Relaxed structures: I-42d CuAlS2(101) on I4mm Pb2ZrTiO6(100) [perovskite (110)]

3 cells of CuAlS2(101) on 2 of Pb2ZrTiO6(100), with [1-3-1] along [011]; the film is strained by +4.7% and −2.9% in the plane and −1.3% along its normal. The learned potential PET-MAD placed the film on the substrate, for up to three pairs of terminations. DFT then relaxed up to 6 Å on each side of the interface, with the rest of the substrate held and the rest of the film rigid, and the same atoms of each slab alone.

The interface (24 Al, 24 Cu, 84 O, 28 Pb, 48 S, 14 Ti and 14 Zr atoms), relaxed in r2SCAN+rVV10:
236
Lattice="5.683 8.287 0 -5.683 8.287 0 0 0 51.2" pbc="T T F"
O -1.329 2.398 6.549
O -1.329 10.686 6.549
O -3.869 6.647 6.588
O 1.814 6.647 6.588
Pb -2.562 4.222 7.272
Pb -2.562 12.509 7.272
Pb -2.904 8.487 7.548
Pb 2.779 8.487 7.548
O -0.202 4.531 7.68
Zr 0.247 6.495 7.724
O -0.202 12.818 7.68
Zr 0.247 14.782 7.724
O 0.293 0.46 7.779
Ti -0.091 2.329 7.815
O 0.293 8.747 7.779
Ti -0.091 10.616 7.815
O 1.728 2.713 8.664
O 1.727 11 8.664
O -1.639 6.805 8.927
O 4.044 6.805 8.927
O -1.105 2.457 9.308
O -1.105 10.744 9.308
O -4.407 6.538 9.362
O 1.276 6.538 9.362
Ti -2.76 6.496 10.412
Ti 2.923 6.496 10.412
O -3.028 8.716 10.383
O 2.655 8.716 10.383
Zr -2.872 10.689 10.416
Zr 2.811 10.689 10.416
O -2.652 4.661 10.489
O 3.03 4.661 10.489
Pb -0.098 4.305 10.613
Pb -5.523 8.395 10.56
Pb 0.16 8.395 10.56
Pb -0.098 12.592 10.613
O -1.379 2.637 11.947
O 1.379 2.637 11.947
O -4.221 6.781 11.864
O -1.462 6.781 11.864
O 1.462 6.78 11.864
O 4.221 6.78 11.864
O -1.379 10.924 11.947
O 1.379 10.924 11.947
O 0 0.531 13.326
Ti 0 2.364 13.326
Pb -2.841 4.212 13.326
Pb 2.841 4.212 13.326
O 0 4.537 13.326
Zr 0 6.49 13.326
Pb -2.841 8.356 13.326
Pb 2.841 8.356 13.326
O 0 8.818 13.326
Ti 0 10.651 13.326
O 0 12.824 13.326
Zr 0 14.777 13.326
O -1.379 2.637 14.706
O 1.379 2.637 14.706
O -1.379 10.924 14.706
O 1.379 10.924 14.706
O -4.221 6.781 14.789
O -1.462 6.781 14.789
O 1.462 6.78 14.789
O 4.221 6.78 14.789
Pb 0 0.069 16.168
Pb 0 4.212 16.168
O -2.841 4.674 16.168
O 2.841 4.674 16.168
Ti -2.841 6.507 16.168
Ti 2.841 6.507 16.168
Pb 0 8.356 16.168
O -2.842 8.68 16.168
O 2.841 8.68 16.168
Zr -2.841 10.633 16.168
Zr 2.841 10.633 16.168
Pb 0 12.499 16.168
O -4.221 6.781 17.547
O -1.462 6.781 17.547
O 1.462 6.78 17.547
O 4.221 6.78 17.547
O -1.379 2.637 17.63
O 1.379 2.637 17.63
O -1.379 10.924 17.63
O 1.379 10.924 17.63
O 0 0.531 19.009
Ti 0 2.364 19.009
Pb -2.841 4.212 19.009
Pb 2.841 4.212 19.009
O 0 4.537 19.009
Zr 0 6.49 19.009
Pb -2.841 8.356 19.009
Pb 2.841 8.356 19.009
O 0 8.818 19.009
Ti 0 10.651 19.009
O 0 12.824 19.009
Zr 0 14.777 19.009
O -1.379 2.637 20.389
O 1.379 2.637 20.389
O 1.495 6.703 20.446
O -4.184 6.765 20.413
O -1.379 10.924 20.389
O 1.379 10.924 20.389
O -1.472 6.717 20.533
O 4.214 6.707 20.543
Pb 0.202 12.74 21.739
Pb 0.201 4.494 21.813
Pb -5.441 8.507 21.804
Zr -2.818 10.678 21.834
O -2.949 4.648 21.858
Ti -2.777 6.52 21.904
Ti 2.877 6.608 21.887
Pb 0.148 8.561 21.927
O -2.948 8.678 21.892
O 2.733 8.68 21.852
Zr 2.872 10.684 21.857
O 2.687 4.661 22.019
O 1.051 2.457 22.945
O 0.96 10.802 22.891
O -4.439 6.614 23.07
O 1.275 6.793 23.198
O 3.951 6.631 23.449
O -1.702 6.673 23.468
O -2.019 10.791 23.745
O 3.908 10.756 23.666
O 0.02 4.51 24.293
O -0.337 8.86 24.321
O -0.047 0.465 24.398
Ti -0.007 2.396 24.387
O -0.383 12.724 24.434
Ti 0.026 10.807 24.514
Pb 2.962 4.549 24.595
Zr -0.005 14.963 24.589
Zr -0.017 6.518 24.654
Pb -2.916 4.453 24.889
Pb -2.64 8.853 24.903
Pb 2.722 8.792 25.03
O 1.539 10.832 25.432
O 0.898 2.5 25.979
O 1.262 14.187 25.979
O 0.95 7.496 26.199
S -1.018 4.888 27.012
S -1.043 10.118 26.963
S 4.519 7.234 27.067
Al 0.633 3.315 27.492
Al 0.623 8.579 27.541
Al 0.783 14.481 27.627
S 2.413 4.588 28.004
S 2.393 9.943 28.022
S -3.212 7.53 28.203
Al -1.569 11.57 28.644
Al 4.114 8.735 28.721
Al -1.599 6.114 28.816
S 0.227 12.886 29.146
S 0.105 1.905 29.196
S 0.166 7.384 29.377
Cu 1.929 11.45 29.749
Cu 1.94 5.961 29.805
Cu -3.8 8.894 29.934
S -2.044 10.268 30.439
S -2.111 4.667 30.458
S 3.642 7.399 30.47
Cu -0.377 3.239 31.025
Cu -0.318 14.214 30.976
Cu -0.37 8.825 31.077
S 1.364 4.638 31.614
S -4.322 7.407 31.624
S 1.401 10.176 31.61
Al -2.627 6.022 32.198
Al 3.077 8.767 32.186
Al -2.623 11.555 32.195
S -0.888 1.826 32.777
S -0.887 7.351 32.777
S -0.888 12.876 32.777
Al 0.841 6.01 33.348
Al -4.842 8.772 33.348
Al 0.841 11.534 33.348
S -3.148 4.638 33.903
S 2.534 7.401 33.903
S -3.148 10.163 33.903
Cu -1.424 3.24 34.518
Cu -1.424 8.765 34.518
Cu -1.424 14.29 34.518
S 0.288 4.678 35.093
S 0.288 10.203 35.093
S 0.288 15.728 35.093
Cu 1.975 3.225 35.684
Cu -3.708 5.987 35.684
Cu 1.975 8.749 35.684
S -1.985 7.393 36.284
S 3.698 10.155 36.284
S -1.985 12.918 36.284
Al -0.29 0.481 36.833
Al -0.29 6.006 36.833
Al -0.29 11.531 36.833
S 1.423 7.351 37.425
S -4.26 10.113 37.425
S 1.423 12.876 37.425
Al 3.152 6.01 37.996
Al -2.531 8.772 37.996
Al 3.152 11.534 37.996
S -0.838 4.638 38.551
S 4.845 7.401 38.551
S -0.838 10.163 38.551
Cu 0.887 3.24 39.166
Cu 0.887 8.765 39.166
Cu 0.887 14.29 39.166
S 2.599 4.678 39.742
S -3.084 7.441 39.742
S 2.599 10.203 39.742
Cu -1.401 5.98 40.36
Cu 4.282 8.742 40.36
Cu -1.401 11.505 40.36
S 0.335 1.873 40.913
S 0.334 7.397 40.913
S 0.334 12.922 40.913
Al 2.021 6.01 41.48
Al -3.662 8.772 41.48
Al 2.021 11.534 41.48
S -1.898 4.533 42.08
S 3.785 7.295 42.08
S -1.898 10.058 42.08
Al -0.202 3.143 42.748
Al -0.202 8.667 42.748
Al -0.202 14.192 42.748
S 1.603 4.506 43.14
S -4.08 7.268 43.14
S 1.603 10.031 43.14
Cu -2.001 6.326 43.416
Cu 3.682 9.089 43.416
Cu -2.001 11.851 43.416
Cu 0.509 6.091 44.051
Cu -5.174 8.854 44.051
Cu 0.509 11.616 44.051
S -0.742 2.162 44.659
S -0.742 7.687 44.659
S -0.742 13.211 44.659

The strained slab of I-42d CuAlS2(101) alone (24 Al, 24 Cu and 48 S atoms), relaxed in r2SCAN+rVV10:
96
Lattice="5.683 8.287 0 -5.683 8.287 0 0 0 30.72" pbc="T T F"
S -1.075 4.618 6.511
S 4.608 7.38 6.51
S -1.075 10.142 6.51
S 2.431 4.632 7.519
S -3.252 7.394 7.519
S 2.431 10.156 7.519
Al 0.476 3.651 7.652
Al 0.475 9.176 7.652
Al 0.475 14.701 7.652
Al -1.631 5.994 8.136
Al 4.052 8.755 8.136
Al -1.631 11.518 8.136
S 0.161 1.776 8.789
S 0.161 7.301 8.789
S 0.161 12.825 8.789
Cu 1.948 5.94 9.343
Cu -3.735 8.703 9.343
Cu 1.948 11.465 9.343
S -2.099 4.701 9.965
S 3.584 7.463 9.965
S -2.099 10.226 9.965
Cu -0.378 3.235 10.468
Cu -0.378 8.76 10.468
Cu -0.378 14.285 10.468
S 1.352 4.637 11.157
S -4.331 7.399 11.157
S 1.352 10.162 11.156
Al -2.625 6.026 11.71
Al 3.058 8.788 11.71
Al -2.625 11.55 11.71
S -0.904 1.845 12.296
S -0.904 7.37 12.296
S -0.904 12.895 12.296
Al 0.824 6.029 12.868
Al -4.859 8.791 12.868
Al 0.824 11.553 12.868
S -3.165 4.657 13.423
S 2.518 7.419 13.423
S -3.165 10.182 13.423
Cu -1.441 3.259 14.037
Cu -1.441 8.784 14.037
Cu -1.441 14.309 14.037
S 0.271 4.697 14.613
S 0.271 10.222 14.613
S 0.271 15.747 14.613
Cu 1.958 3.244 15.204
Cu -3.725 6.006 15.204
Cu 1.958 8.768 15.204
S -2.002 7.412 15.804
S 3.681 10.174 15.804
S -2.002 12.936 15.804
Al -0.306 0.5 16.352
Al -0.306 6.025 16.352
Al -0.306 11.549 16.352
S 1.407 7.37 16.945
S -4.276 10.132 16.945
S 1.407 12.895 16.945
Al 3.135 6.029 17.516
Al -2.548 8.791 17.516
Al 3.135 11.553 17.516
S -0.854 4.657 18.071
S 4.829 7.419 18.071
S -0.854 10.182 18.071
Cu 0.87 3.259 18.686
Cu 0.87 8.784 18.686
Cu 0.87 14.309 18.686
S 2.582 4.697 19.261
S -3.101 7.46 19.261
S 2.582 10.222 19.261
Cu -1.418 5.999 19.88
Cu 4.265 8.761 19.88
Cu -1.418 11.523 19.88
S 0.318 1.891 20.432
S 0.318 7.416 20.432
S 0.318 12.941 20.432
Al 2.004 6.028 20.999
Al -3.679 8.791 20.999
Al 2.004 11.553 20.999
S -1.915 4.552 21.6
S 3.768 7.314 21.6
S -1.915 10.077 21.6
Al -0.219 3.162 22.268
Al -0.219 8.686 22.268
Al -0.219 14.211 22.268
S 1.586 4.525 22.66
S -4.097 7.287 22.66
S 1.586 10.05 22.66
Cu -2.018 6.345 22.935
Cu 3.665 9.107 22.935
Cu -2.018 11.87 22.935
Cu 0.492 6.11 23.57
Cu -5.191 8.872 23.57
Cu 0.492 11.635 23.57
S -0.758 2.181 24.178
S -0.758 7.705 24.178
S -0.758 13.23 24.178

The interface (24 Al, 24 Cu, 84 O, 28 Pb, 48 S, 14 Ti and 14 Zr atoms), relaxed in r2SCAN+rVV10:
236
Lattice="5.683 8.287 0 -5.683 8.287 0 0 0 51.2" pbc="T T F"
O -1.329 2.398 6.552
O -3.869 6.647 6.592
O 1.814 6.647 6.592
O -1.329 10.686 6.552
Pb -2.562 4.222 7.275
Pb -2.562 12.509 7.275
Pb -2.904 8.487 7.551
Pb 2.779 8.487 7.551
O -0.202 4.531 7.684
Zr 0.247 6.495 7.727
O -0.202 12.818 7.684
Zr 0.247 14.782 7.727
O 0.293 0.46 7.783
Ti -0.091 2.329 7.819
O 0.293 8.747 7.783
Ti -0.091 10.616 7.819
O 1.728 2.713 8.667
O 1.727 11 8.667
O -1.639 6.805 8.93
O 4.044 6.805 8.93
O -1.105 2.457 9.311
O -1.105 10.744 9.311
O -4.407 6.538 9.365
O 1.276 6.538 9.365
Ti -2.76 6.496 10.416
Ti 2.923 6.496 10.416
O -3.028 8.716 10.386
O 2.655 8.716 10.386
Zr -2.872 10.689 10.419
Zr 2.811 10.689 10.419
O -2.652 4.661 10.492
O 3.03 4.661 10.492
Pb -0.098 4.305 10.616
Pb -5.523 8.395 10.564
Pb 0.16 8.395 10.564
Pb -0.098 12.592 10.616
O -4.221 6.781 11.867
O -1.462 6.781 11.867
O 1.462 6.78 11.867
O 4.221 6.78 11.867
O -1.379 2.637 11.951
O 1.379 2.637 11.951
O -1.379 10.924 11.951
O 1.379 10.924 11.951
O 0 0.531 13.33
Ti 0 2.364 13.33
Pb -2.841 4.212 13.33
Pb 2.841 4.212 13.33
O 0 4.537 13.33
Zr 0 6.49 13.33
Pb -2.841 8.356 13.33
Pb 2.841 8.356 13.33
O 0 8.818 13.33
Ti 0 10.651 13.33
O 0 12.824 13.33
Zr 0 14.777 13.33
O -1.379 2.637 14.709
O 1.379 2.637 14.709
O -1.379 10.924 14.709
O 1.379 10.924 14.709
O -4.221 6.781 14.792
O -1.462 6.781 14.792
O 1.462 6.78 14.792
O 4.221 6.78 14.792
Pb 0 0.069 16.171
Pb 0 4.212 16.171
O -2.841 4.674 16.171
O 2.841 4.674 16.171
Ti -2.841 6.507 16.171
Ti 2.841 6.507 16.171
Pb 0 8.356 16.171
O -2.842 8.68 16.171
O 2.841 8.68 16.171
Zr -2.841 10.633 16.171
Zr 2.841 10.633 16.171
Pb 0 12.499 16.171
O -1.379 2.637 17.634
O 1.379 2.637 17.634
O -4.221 6.781 17.55
O -1.462 6.781 17.55
O 1.462 6.78 17.55
O 4.221 6.78 17.55
O -1.379 10.924 17.634
O 1.379 10.924 17.634
O 0 0.531 19.013
Ti 0 2.364 19.013
Pb -2.841 4.212 19.013
Pb 2.841 4.212 19.013
O 0 4.537 19.013
Zr 0 6.49 19.013
Pb -2.841 8.356 19.013
Pb 2.841 8.356 19.013
O 0 8.818 19.013
Ti 0 10.651 19.013
O 0 12.824 19.013
Zr 0 14.777 19.013
O -1.379 2.637 20.392
O 1.379 2.637 20.392
O -1.613 6.749 20.356
O 4.063 6.676 20.382
O -1.379 10.924 20.392
O 1.379 10.924 20.392
O 1.339 6.698 20.604
O -4.316 6.754 20.561
Pb 0.178 12.666 21.739
Pb 0.089 4.325 21.759
O 2.829 8.644 21.845
Zr -2.81 10.683 21.844
O -2.992 4.617 21.897
Ti -2.849 6.468 21.904
Ti 2.843 6.55 21.882
Pb 0.04 8.346 21.894
Pb -5.545 8.413 21.947
Zr 2.918 10.621 21.884
O 2.686 4.676 22.004
O -2.845 8.692 21.996
O 1.088 2.526 23
O -1.277 6.553 22.983
O 1.14 10.713 23.011
O 4.355 6.734 23.09
O -4.126 6.726 23.337
O 1.556 6.813 23.493
O -1.612 2.54 23.599
O -1.783 10.904 23.613
O 0.028 12.795 24.343
Ti -0.007 10.621 24.397
O -0.325 8.758 24.451
O 0.131 0.458 24.573
Ti 0.219 2.346 24.611
Pb 2.727 4.484 24.639
Pb -2.872 8.643 24.632
Zr -0.294 6.477 24.737
Pb 2.804 8.466 24.74
Zr -0.144 14.769 24.692
O 0.129 4.518 24.782
Pb 2.571 12.469 24.852
O -3.879 10.825 25.558
O -2.036 6.422 25.687
O 3.905 6.82 25.811
O 1.134 10.775 25.769
Cu -3.43 6.249 26.92
S -0.567 2.04 27.187
Cu 1.116 3.559 27.222
S 0.327 7.687 27.174
Cu 1.219 9.624 27.302
S 0.349 13.57 27.343
Cu 4.123 6.54 27.793
Cu -1.199 8.999 28.252
Cu -1.411 3.686 28.368
S 2.311 5.039 28.379
S -3.302 8.089 28.455
S 2.292 10.86 28.756
Al 0.48 1.037 28.894
Al 0.729 6.539 29.02
Al 0.611 12.288 29.11
S 4.495 7.914 29.57
S -1.092 10.832 29.557
S -1.115 5.382 29.676
Al -2.9 6.687 30.21
Al -2.914 12.014 30.174
Al 2.836 9.295 30.26
S 1.069 2.344 30.705
S 1.137 7.913 30.776
S 1.143 13.574 30.876
Cu -0.605 3.82 31.319
Cu -0.593 9.377 31.286
Cu -0.684 14.887 31.373
S 3.338 5.077 31.918
S -2.284 7.945 31.975
S 3.386 10.653 31.985
Cu 1.659 6.573 32.548
Cu -4.024 9.335 32.548
Cu 1.659 12.098 32.548
S -0.064 5.167 33.147
S -0.064 10.692 33.147
S -0.064 16.217 33.147
Al -1.76 6.554 33.696
Al 3.923 9.317 33.696
Al -1.76 12.079 33.696
S -3.473 5.209 34.288
S 2.21 7.971 34.288
S -3.473 10.734 34.288
Al 0.482 3.788 34.86
Al 0.482 9.313 34.86
Al 0.482 14.838 34.86
S -1.212 2.397 35.415
S -1.212 7.922 35.415
S -1.212 13.447 35.415
Cu 2.747 6.558 36.029
Cu -2.936 9.32 36.029
Cu 2.747 12.082 36.029
S 1.035 5.119 36.605
S -4.648 7.882 36.605
S 1.035 10.644 36.605
Cu -0.652 1.048 37.196
Cu -0.652 6.573 37.196
Cu -0.652 12.098 37.196
S -2.375 5.167 37.796
S 3.308 7.93 37.796
S -2.375 10.692 37.796
Al 1.613 3.792 38.344
Al -4.07 6.554 38.344
Al 1.613 9.317 38.344
S -0.101 2.447 38.937
S -0.101 7.972 38.937
S -0.101 13.496 38.937
Al -1.829 3.788 39.508
Al 3.854 6.551 39.508
Al -1.829 9.313 39.508
S 2.145 5.181 40.053
S -3.538 7.944 40.053
S 2.145 10.706 40.053
Cu 0.422 1.018 40.776
Cu 0.422 6.543 40.776
Cu 0.422 12.067 40.776
S -1.326 5.124 41.249
S 4.357 7.886 41.249
S -1.326 10.649 41.249
Cu -2.962 6.675 41.878
Cu 2.721 9.437 41.878
Cu -2.962 12.199 41.878
S 0.957 2.516 42.416
S 0.957 8.041 42.416
S 0.957 13.565 42.416
Al -0.839 3.815 43.065
Al -0.839 9.339 43.065
Al -0.839 14.864 43.065
Al 1.269 6.151 43.527
Al -4.413 8.913 43.527
Al 1.269 11.676 43.527
S 3.227 5.188 43.712
S -2.456 7.95 43.712
S 3.227 10.712 43.712
S -0.282 5.203 44.68
S 5.401 7.965 44.68
S -0.282 10.728 44.68

The strained slab of I-42d CuAlS2(101) alone (24 Al, 24 Cu and 48 S atoms), relaxed in r2SCAN+rVV10:
96
Lattice="5.683 8.287 0 -5.683 8.287 0 0 0 30.72" pbc="T T F"
S 0.021 2.121 6.542
S 0.02 7.645 6.542
S 0.02 13.17 6.542
Cu 1.28 3.729 7.085
Cu -4.403 6.491 7.085
Cu 1.28 9.253 7.085
Cu -1.232 3.504 7.78
Cu -1.233 9.029 7.781
Cu -1.232 14.554 7.782
S 2.373 5.294 8.043
S -3.31 8.055 8.043
S 2.373 10.818 8.043
Al 0.582 1.142 8.448
Al 0.581 6.667 8.448
Al 0.581 12.191 8.448
S -1.115 5.282 9.115
S 4.568 8.045 9.115
S -1.115 10.807 9.115
Al -2.885 6.568 9.719
Al 2.798 9.331 9.719
Al -2.885 12.093 9.719
S 1.124 2.405 10.277
S 1.124 7.93 10.278
S 1.124 13.455 10.278
Cu -0.613 3.821 10.828
Cu -0.613 9.346 10.828
Cu -0.613 14.871 10.828
S 3.378 5.127 11.46
S -2.305 7.889 11.46
S 3.378 10.651 11.46
Cu 1.663 6.567 12.044
Cu -4.02 9.329 12.044
Cu 1.663 12.092 12.044
S -0.06 5.161 12.644
S -0.06 10.686 12.644
S -0.06 16.211 12.644
Al -1.756 6.548 13.192
Al 3.927 9.311 13.192
Al -1.756 12.073 13.192
S -3.469 5.203 13.784
S 2.215 7.965 13.784
S -3.469 10.728 13.784
Al 0.486 3.782 14.356
Al 0.486 9.307 14.356
Al 0.486 14.832 14.356
S -1.208 2.391 14.911
S -1.208 7.916 14.911
S -1.208 13.441 14.911
Cu 2.751 6.551 15.526
Cu -2.932 9.314 15.526
Cu 2.751 12.076 15.526
S 1.039 5.113 16.101
S -4.644 7.876 16.101
S 1.039 10.638 16.101
Cu -0.648 1.042 16.692
Cu -0.648 6.567 16.692
Cu -0.648 12.092 16.692
S -2.371 5.161 17.292
S 3.312 7.924 17.292
S -2.371 10.686 17.292
Al 1.617 3.786 17.841
Al -4.066 6.548 17.841
Al 1.617 9.311 17.841
S -0.096 2.441 18.433
S -0.096 7.965 18.433
S -0.096 13.49 18.433
Al -1.825 3.782 19.004
Al 3.858 6.544 19.004
Al -1.825 9.307 19.004
S 2.15 5.175 19.549
S -3.534 7.938 19.549
S 2.149 10.7 19.549
Cu 0.426 1.012 20.273
Cu 0.426 6.537 20.273
Cu 0.426 12.061 20.273
S -1.322 5.118 20.746
S 4.361 7.88 20.746
S -1.322 10.643 20.746
Cu -2.957 6.668 21.374
Cu 2.726 9.431 21.374
Cu -2.957 12.193 21.374
S 0.961 2.51 21.912
S 0.961 8.035 21.912
S 0.961 13.559 21.912
Al -0.835 3.809 22.562
Al -0.835 9.333 22.562
Al -0.835 14.858 22.562
Al 1.274 6.145 23.024
Al -4.409 8.907 23.024
Al 1.274 11.67 23.024
S 3.231 5.182 23.208
S -2.452 7.944 23.208
S 3.231 10.706 23.208
S -0.278 5.197 24.176
S 5.405 7.959 24.176
S -0.278 10.722 24.176
